Relaxed structures from a DFT study of chd adsorbed on W(110)

They can include metastable forms and reference structures, such as a clean host or a free molecule. Learned potentials proposed many of the starting structures, and made any amorphous part.

A slab (C6H8W64), relaxed in rev-vdW-DF2 with the first 32 atoms held:
78
Lattice="10.9878 0 0 -3.6626 10.3594 0 0 0 25" pbc="T T F"
W 0 0 6
W 2.747 0 6
W 5.494 0 6
W 8.241 0 6
W -0.916 2.59 6
W 1.831 2.59 6
W 4.578 2.59 6
W 7.325 2.59 6
W -1.831 5.18 6
W 0.916 5.18 6
W 3.663 5.18 6
W 6.41 5.18 6
W -2.747 7.769 6
W 0 7.769 6
W 2.747 7.769 6
W 5.494 7.769 6
W 0.916 1.295 8.243
W 3.663 1.295 8.243
W 6.41 1.295 8.243
W 9.156 1.295 8.243
W 0 3.885 8.243
W 2.747 3.885 8.243
W 5.494 3.885 8.243
W 8.241 3.885 8.243
W -0.916 6.475 8.243
W 1.831 6.475 8.243
W 4.578 6.475 8.243
W 7.325 6.475 8.243
W -1.831 9.064 8.243
W 0.916 9.064 8.243
W 3.663 9.064 8.243
W 6.41 9.064 8.243
W 2.745 0.004 10.484
W 5.49 0.006 10.495
W 1.824 2.597 10.494
W 4.574 2.594 10.49
W 7.317 2.593 10.495
W 10.062 2.58 10.466
W 0.907 5.197 10.484
W 3.652 5.184 10.495
W 6.407 5.178 10.483
W 9.156 5.168 10.483
W -2.729 7.763 10.496
W 0.007 7.767 10.494
W 2.752 7.777 10.479
W 5.495 7.771 10.483
W -3.66 10.358 10.487
W 4.575 10.357 10.497
W 0.917 1.284 12.648
W 9.155 1.284 12.634
W 4.594 6.487 12.646
W 7.299 6.483 12.643
W 0.904 9.08 12.634
W 3.658 1.311 12.666
W 6.404 1.301 12.664
W -0.014 3.877 12.693
W 2.79 3.873 12.678
W 5.487 3.897 12.667
W 8.23 3.896 12.659
W 1.843 6.479 12.708
W -1.832 9.087 12.656
W 3.661 9.069 12.651
W 6.404 9.062 12.662
W -0.971 6.49 12.808
C 1.516 4.783 14.54
H 1.948 7.082 14.562
C -0.976 4.789 14.703
C 0.264 4.022 14.815
H 2.404 4.143 14.824
H 9.08 4.265 15.005
C -0.908 6.247 14.99
C 1.612 6.166 15.201
H 0.308 3.119 15.427
H -1.845 6.637 15.409
C 0.299 6.616 15.842
H 2.454 6.164 15.912
H 0.327 7.705 16.007
H 0.209 6.132 16.835

A slab (C6H8W64), relaxed in rev-vdW-DF2 with the first 32 atoms held:
78
Lattice="10.9878 0 0 -3.6626 10.3594 0 0 0 25" pbc="T T F"
W 0 0 6
W 2.747 0 6
W 5.494 0 6
W 8.241 0 6
W -0.916 2.59 6
W 1.831 2.59 6
W 4.578 2.59 6
W 7.325 2.59 6
W -1.831 5.18 6
W 0.916 5.18 6
W 3.663 5.18 6
W 6.41 5.18 6
W -2.747 7.769 6
W 0 7.769 6
W 2.747 7.769 6
W 5.494 7.769 6
W 0.916 1.295 8.243
W 3.663 1.295 8.243
W 6.41 1.295 8.243
W 9.156 1.295 8.243
W 0 3.885 8.243
W 2.747 3.885 8.243
W 5.494 3.885 8.243
W 8.241 3.885 8.243
W -0.916 6.475 8.243
W 1.831 6.475 8.243
W 4.578 6.475 8.243
W 7.325 6.475 8.243
W -1.831 9.064 8.243
W 0.916 9.064 8.243
W 3.663 9.064 8.243
W 6.41 9.064 8.243
W 5.487 0.004 10.491
W 8.238 0.002 10.491
W 1.819 2.585 10.472
W 4.56 2.6 10.504
W 7.321 2.594 10.486
W 10.071 2.588 10.484
W -1.818 5.173 10.49
W 0.934 5.171 10.511
W 3.664 5.193 10.478
W 6.419 5.174 10.484
W -2.742 7.766 10.492
W 0.01 7.766 10.496
W 2.735 7.781 10.488
W 5.496 7.773 10.495
W 7.319 10.34 10.476
W -0.913 10.356 10.496
W 0.886 1.269 12.632
W 9.127 1.284 12.644
W 4.616 6.515 12.605
W 3.705 1.289 12.677
W 6.402 1.31 12.662
W -0.005 3.861 12.705
W 5.514 3.903 12.666
W 8.247 3.874 12.652
W -0.913 6.479 12.65
W 1.831 6.478 12.706
W 7.347 6.471 12.661
W -1.823 9.065 12.657
W 0.924 9.051 12.673
W 3.656 9.078 12.661
W 6.417 9.066 12.657
W 2.794 3.936 12.775
C 1.296 2.741 14.496
C 2.781 2.702 14.636
H 0.899 1.695 14.716
H -0.393 4.236 14.663
C 3.5 3.945 14.849
C 2.623 5.132 14.838
H 3.251 1.735 14.936
H 3.176 6.056 15.073
H 4.524 3.943 15.246
C 0.502 3.793 15.258
C 1.367 4.97 15.708
H 0.768 5.894 15.695
H -0.06 3.333 16.089
H 1.69 4.805 16.753

A slab (C6H8W64), relaxed in rev-vdW-DF2 with the first 32 atoms held:
78
Lattice="10.9878 0 0 -3.6626 10.3594 0 0 0 25" pbc="T T F"
W 0 0 6
W 2.747 0 6
W 5.494 0 6
W 8.241 0 6
W -0.916 2.59 6
W 1.831 2.59 6
W 4.578 2.59 6
W 7.325 2.59 6
W -1.831 5.18 6
W 0.916 5.18 6
W 3.663 5.18 6
W 6.41 5.18 6
W -2.747 7.769 6
W 0 7.769 6
W 2.747 7.769 6
W 5.494 7.769 6
W 0.916 1.295 8.243
W 3.663 1.295 8.243
W 6.41 1.295 8.243
W 9.156 1.295 8.243
W 0 3.885 8.243
W 2.747 3.885 8.243
W 5.494 3.885 8.243
W 8.241 3.885 8.243
W -0.916 6.475 8.243
W 1.831 6.475 8.243
W 4.578 6.475 8.243
W 7.325 6.475 8.243
W -1.831 9.064 8.243
W 0.916 9.064 8.243
W 3.663 9.064 8.243
W 6.41 9.064 8.243
W -0.005 0.018 10.487
W 2.75 -0.001 10.484
W -0.908 2.601 10.469
W 1.838 2.585 10.498
W 4.58 2.588 10.487
W 7.339 2.582 10.492
W -1.831 5.181 10.484
W 0.92 5.182 10.494
W 3.668 5.174 10.499
W 6.414 5.174 10.481
W -0.003 7.769 10.484
W 2.744 7.767 10.485
W 5.476 7.765 10.479
W 8.226 7.78 10.494
W 4.591 10.343 10.495
W 1.842 10.353 10.487
W 6.398 1.32 12.631
W 0.001 3.886 12.638
W 7.353 6.448 12.645
W 1.828 6.467 12.649
W 4.598 6.452 12.649
W -1.802 9.044 12.644
W 0.907 9.051 12.637
W 0.923 1.277 12.656
W 3.671 1.285 12.661
W 9.133 1.306 12.746
W 2.751 3.877 12.666
W 5.498 3.884 12.659
W 8.242 3.896 12.653
W -0.908 6.472 12.662
W 3.682 9.061 12.732
W 6.426 9.051 12.769
H 2.919 9.613 14.43
C 10.136 0.288 14.74
C 4.991 8.622 14.724
C 6.352 9.189 14.908
H 0.139 0.695 15.021
C 8.959 1.143 14.96
H 4.945 7.571 15.054
C 3.811 9.44 15.202
H 9.218 2.124 15.377
H 7.071 8.661 15.537
C 7.826 0.474 15.718
H 6.925 1.114 15.71
H 3.235 8.858 15.94
H 8.127 0.361 16.78

A slab (C6H8W64), relaxed in rev-vdW-DF2 with the first 32 atoms held:
78
Lattice="10.9878 0 0 -3.6626 10.3594 0 0 0 25" pbc="T T F"
W 0 0 6
W 2.747 0 6
W 5.494 0 6
W 8.241 0 6
W -0.916 2.59 6
W 1.831 2.59 6
W 4.578 2.59 6
W 7.325 2.59 6
W -1.831 5.18 6
W 0.916 5.18 6
W 3.663 5.18 6
W 6.41 5.18 6
W -2.747 7.769 6
W 0 7.769 6
W 2.747 7.769 6
W 5.494 7.769 6
W 0.916 1.295 8.243
W 3.663 1.295 8.243
W 6.41 1.295 8.243
W 9.156 1.295 8.243
W 0 3.885 8.243
W 2.747 3.885 8.243
W 5.494 3.885 8.243
W 8.241 3.885 8.243
W -0.916 6.475 8.243
W 1.831 6.475 8.243
W 4.578 6.475 8.243
W 7.325 6.475 8.243
W -1.831 9.064 8.243
W 0.916 9.064 8.243
W 3.663 9.064 8.243
W 6.41 9.064 8.243
W 2.732 0.012 10.506
W 5.481 0.005 10.489
W -0.902 2.579 10.495
W 1.834 2.581 10.48
W 4.572 2.6 10.486
W 7.33 2.59 10.48
W -1.828 5.178 10.489
W 0.926 5.174 10.491
W 3.672 5.186 10.473
W 6.416 5.176 10.495
W -2.741 7.768 10.495
W 0 7.767 10.484
W 2.745 7.77 10.488
W 5.493 7.766 10.496
W 7.315 10.345 10.468
W 4.577 10.355 10.482
W 6.438 1.289 12.634
W 9.148 1.282 12.641
W 1.834 6.481 12.65
W 4.577 6.48 12.641
W 0.922 9.042 12.639
W 6.416 9.062 12.646
W 3.697 1.297 12.742
W -0.034 3.896 12.668
W 2.751 3.88 12.717
W 5.519 3.892 12.651
W 8.25 3.877 12.66
W -0.911 6.471 12.661
W 7.331 6.469 12.668
W -1.833 9.053 12.652
W 3.665 9.066 12.661
W 0.902 1.274 12.779
H 3.877 0.593 14.549
C 1.137 3.025 14.603
C 3.612 2.909 14.729
H 0.23 3.65 14.851
C 2.407 3.732 14.852
C 1.044 1.591 14.957
H 4.539 3.422 15.04
C 3.552 1.48 15.255
H 0.06 1.31 15.357
H 2.413 4.643 15.454
C 2.188 1.096 15.825
H 2.134 0.001 15.945
H 4.358 1.344 15.996
H 2.107 1.542 16.837

A slab (C6H8W64), relaxed in rev-vdW-DF2 with the first 32 atoms held:
78
Lattice="10.9878 0 0 -3.6626 10.3594 0 0 0 25" pbc="T T F"
W 0 0 6
W 2.747 0 6
W 5.494 0 6
W 8.241 0 6
W -0.916 2.59 6
W 1.831 2.59 6
W 4.578 2.59 6
W 7.325 2.59 6
W -1.831 5.18 6
W 0.916 5.18 6
W 3.663 5.18 6
W 6.41 5.18 6
W -2.747 7.769 6
W 0 7.769 6
W 2.747 7.769 6
W 5.494 7.769 6
W 0.916 1.295 8.243
W 3.663 1.295 8.243
W 6.41 1.295 8.243
W 9.156 1.295 8.243
W 0 3.885 8.243
W 2.747 3.885 8.243
W 5.494 3.885 8.243
W 8.241 3.885 8.243
W -0.916 6.475 8.243
W 1.831 6.475 8.243
W 4.578 6.475 8.243
W 7.325 6.475 8.243
W -1.831 9.064 8.243
W 0.916 9.064 8.243
W 3.663 9.064 8.243
W 6.41 9.064 8.243
W 0.002 -0.001 10.491
W 2.755 -0.001 10.484
W 5.489 0.01 10.485
W 1.841 2.583 10.484
W 4.574 2.593 10.491
W 7.328 2.588 10.492
W 10.069 2.583 10.487
W 0.916 5.174 10.49
W 3.642 5.191 10.508
W 6.408 5.179 10.48
W 9.145 5.182 10.477
W -2.744 7.769 10.485
W 0.02 7.763 10.503
W 2.745 7.775 10.491
W 5.5 7.762 10.487
W 4.581 10.356 10.498
W 0 3.852 12.615
W 4.622 6.485 12.639
W 3.697 9.074 12.625
W 0.929 1.291 12.656
W 3.672 1.299 12.665
W 6.416 1.302 12.659
W 9.157 1.293 12.661
W 2.814 3.868 12.692
W 5.529 3.881 12.652
W 8.242 3.893 12.653
W -0.979 6.51 12.654
W 7.327 6.481 12.664
W -1.831 9.082 12.654
W 0.911 9.064 12.677
W 6.421 9.07 12.663
W 1.762 6.421 12.853
C 0.473 6.59 14.713
C 1.399 7.729 14.704
C 1.094 5.309 14.824
C 2.534 5.301 14.779
H 0.83 8.706 14.792
H 2.97 4.266 14.859
H -0.631 6.709 14.871
H 0.495 4.387 14.963
H 4.326 6.473 15.137
H 3.263 8.504 15.489
C 3.319 6.323 15.595
C 2.567 7.669 15.686
H 3.525 5.925 16.606
H 2.182 7.814 16.712
